Relaxed structures from a DFT study of the reaction N-H* + RuCp2 → N-Ru(C5H5)* + CpH (first ligand exchange) on β-Si3N4(0001) with 6.0 NH2 and 6.0 NH per nm²

They can include metastable forms and reference structures, such as a clean host or a free molecule. Learned potentials proposed many of the starting structures, and made any amorphous part.

A slab (C5H49N69RuSi45), relaxed in r2SCAN+rVV10 with the first 60 atoms held:
169
Lattice="13.1581 0 0 -6.5791 11.3953 0 0 0 27.5" pbc="T T F"
H 10.907 0.976 6
H 6.859 1.361 6
H 1.971 1.461 6
H 4.328 4.775 6
H 0.28 5.159 6
H 8.55 5.26 6
H -2.251 8.573 6
H 6.859 8.958 6
H 1.971 9.058 6
H 4.546 1.866 6.36
H -0.657 2.727 6.36
H 9.268 3.005 6.359
H -2.033 5.664 6.36
H 5.922 6.525 6.36
H 2.69 6.803 6.359
H 4.546 9.463 6.36
H -0.657 10.323 6.36
H -3.89 10.602 6.359
N 8.772 0 7.197
Si 10.487 0.212 7.197
Si 7.731 1.378 7.197
Si 1.52 2.207 7.197
N -0.203 2.392 7.197
N 4.609 2.426 7.197
N 8.752 2.779 7.197
N 2.193 3.798 7.197
Si 3.908 4.011 7.197
Si 1.152 5.177 7.197
Si 8.099 6.006 7.197
N -1.97 6.225 7.197
N 6.376 6.19 7.197
N 2.173 6.577 7.197
N -4.386 7.597 7.197
Si -2.672 7.809 7.197
Si 7.731 8.975 7.197
Si 1.52 9.804 7.197
N -0.203 9.989 7.197
N 4.609 10.023 7.197
N -4.406 10.375 7.197
N 4.386 0 8.649
N 10.985 1.02 8.649
N 1.97 1.372 8.649
N 6.782 1.406 8.649
Si 5.059 1.591 8.649
Si -1.152 2.42 8.649
Si 9.251 3.586 8.649
N -2.193 3.798 8.649
N 4.406 4.818 8.649
N 0.203 5.205 8.649
N 8.549 5.171 8.649
Si -1.52 5.39 8.649
Si 5.427 6.218 8.649
Si 2.672 7.384 8.649
N 4.386 7.597 8.649
N -2.173 8.617 8.649
N 1.97 8.969 8.649
N 6.782 9.003 8.649
Si 5.059 9.188 8.649
Si -1.152 10.017 8.649
Si -3.908 11.183 8.649
N 8.773 0.001 10.128
Si 10.494 0.2 10.102
Si 7.738 1.39 10.103
Si 1.506 2.208 10.102
N -0.219 2.395 10.093
N 4.618 2.412 10.097
N 8.76 2.793 10.097
N 2.193 3.798 10.132
Si 3.915 3.998 10.103
Si 1.159 5.189 10.101
Si 8.085 6.006 10.103
N -1.962 6.214 10.094
N 6.36 6.188 10.095
N 2.182 6.588 10.094
N -4.386 7.596 10.132
Si -2.666 7.799 10.102
Si 7.738 8.987 10.103
Si 1.506 9.806 10.101
N -0.22 9.99 10.095
N 4.617 10.009 10.094
N -4.399 10.39 10.096
Si -1.167 2.412 11.55
N 10.996 1.001 11.556
N 1.945 1.376 11.56
N 6.798 1.422 11.561
Si 5.078 1.588 11.56
Si 9.248 3.603 11.558
N -2.193 3.804 11.647
N 4.412 4.798 11.559
N 0.217 5.222 11.557
N 8.529 5.175 11.56
Si -1.504 5.391 11.555
Si 5.415 6.204 11.556
Si 2.668 7.401 11.553
N 4.386 7.593 11.643
N -2.171 8.602 11.557
N 1.95 8.97 11.551
N 6.794 9.014 11.557
Si 5.074 9.18 11.553
Si -1.164 10.007 11.557
Si -3.913 11.199 11.558
N 4.385 0.002 11.651
N -0.163 2.456 12.939
N 4.563 2.45 12.943
N 8.766 2.718 12.94
N 6.418 6.219 12.94
N -2.022 6.254 12.937
N 2.176 6.528 12.937
N -0.156 10.016 12.936
N 4.558 10.039 12.929
N -4.409 10.324 12.938
Si 10.48 0.215 13.023
Si 7.732 1.356 13.023
Si 1.535 2.213 13.021
Si 3.899 4.024 13.023
Si 1.15 5.168 13.016
Si 8.113 6.01 13.021
Si -2.687 7.829 13.02
Si 7.716 8.965 13.024
Si 1.54 9.802 13.014
N 2.193 3.801 13.185
N 8.766 7.6 13.188
N 2.197 11.389 13.168
H 4.154 1.817 13.629
H -0.454 3.209 13.566
H -2.44 5.62 13.617
H 2.925 6.497 13.627
H 6.074 6.894 13.623
H 4.182 9.413 13.638
H -3.659 10.288 13.628
H -0.492 10.688 13.625
H 9.485 2.725 13.659
H 11.907 1.533 14.276
N 6.746 1.292 14.442
N 2.075 1.376 14.432
N 4.337 4.926 14.432
N 0.141 5.093 14.42
N 8.672 5.176 14.43
N -2.244 8.728 14.428
N 6.72 8.908 14.44
N 2.09 8.97 14.426
N 11.024 1.018 14.454
H -0.532 5.835 14.549
H 1.741 0.432 14.566
H 6.081 2.041 14.574
H 8.336 4.236 14.583
H 5.318 5.127 14.567
H 1.735 8.039 14.59
H -1.264 8.934 14.562
H 6.099 9.69 14.61
H 7.285 1.128 15.283
H 1.998 1.914 15.285
H 3.906 4.599 15.285
H 0.631 4.883 15.279
H 8.629 5.721 15.28
H -2.677 8.411 15.283
H 7.234 8.671 15.278
H 2.058 9.538 15.26
Ru 11.098 0.568 16.301
H 4.051 9.179 16.423
C 4.1 10.062 17.044
H 1.993 10.884 16.999
C 3.016 10.969 17.337
H 6.245 10.114 17.699
C 5.258 10.548 17.737
C 10.1 0.594 18.216
C 11.47 0.324 18.46
H 9.54 1.431 18.602
H 12.142 0.947 19.029
